Relaxed structures from a DFT study of gaseous VO(OiPr); name: isopropoxooxovanadium

They can include metastable forms and fragments. An ion may have rearranged or come apart. Learned potentials proposed many of the starting structures.

The neutral form of VO(OiPr) (3 C, 7 H, 2 O and 1 V atoms, triplet), relaxed in ωB97X-D3(BJ):
13
pbc="F F F"
V -0.488 -1.58 2.317
O 0.148 -2.907 2.927
C 1.074 1.02 -0.025
C -0.376 0.543 -0.052
C -0.691 -0.267 -1.308
O -0.651 -0.223 1.094
H 1.298 1.665 -0.89
H 1.758 0.155 -0.053
H 1.275 1.591 0.894
H -1.038 1.431 -0.032
H -1.739 -0.606 -1.293
H -0.04 -1.155 -1.36
H -0.533 0.332 -2.219

The cation of VO(OiPr) (3 C, 7 H, 2 O and 1 V atoms, charge +1, doublet), relaxed in ωB97X-D3(BJ):
13
pbc="F F F"
V -0.679 -1.432 2.267
O 0.774 -1.753 2.646
C 1.056 0.718 0.171
C -0.416 0.471 -0.093
C -0.717 -0.23 -1.405
O -0.967 -0.362 0.983
H 1.454 1.393 -0.602
H 1.63 -0.221 0.129
H 1.215 1.197 1.149
H -0.995 1.404 -0.012
H -1.794 -0.421 -1.518
H -0.166 -1.181 -1.479
H -0.395 0.415 -2.236

The anion of VO(OiPr) (3 C, 7 H, 2 O and 1 V atoms, charge -1, quartet), relaxed in ωB97X-D3(BJ):
13
pbc="F F F"
V -1.214 -0.744 2.351
O -0.74 -2.252 2.782
C 1.246 0.804 0.019
C -0.258 0.646 -0.239
C -0.529 -0.536 -1.179
O -0.951 0.505 0.953
H 1.809 0.972 -0.917
H 1.634 -0.105 0.509
H 1.422 1.655 0.696
H -0.606 1.571 -0.757
H -1.612 -0.627 -1.363
H -0.188 -1.472 -0.705
H -0.013 -0.418 -2.149
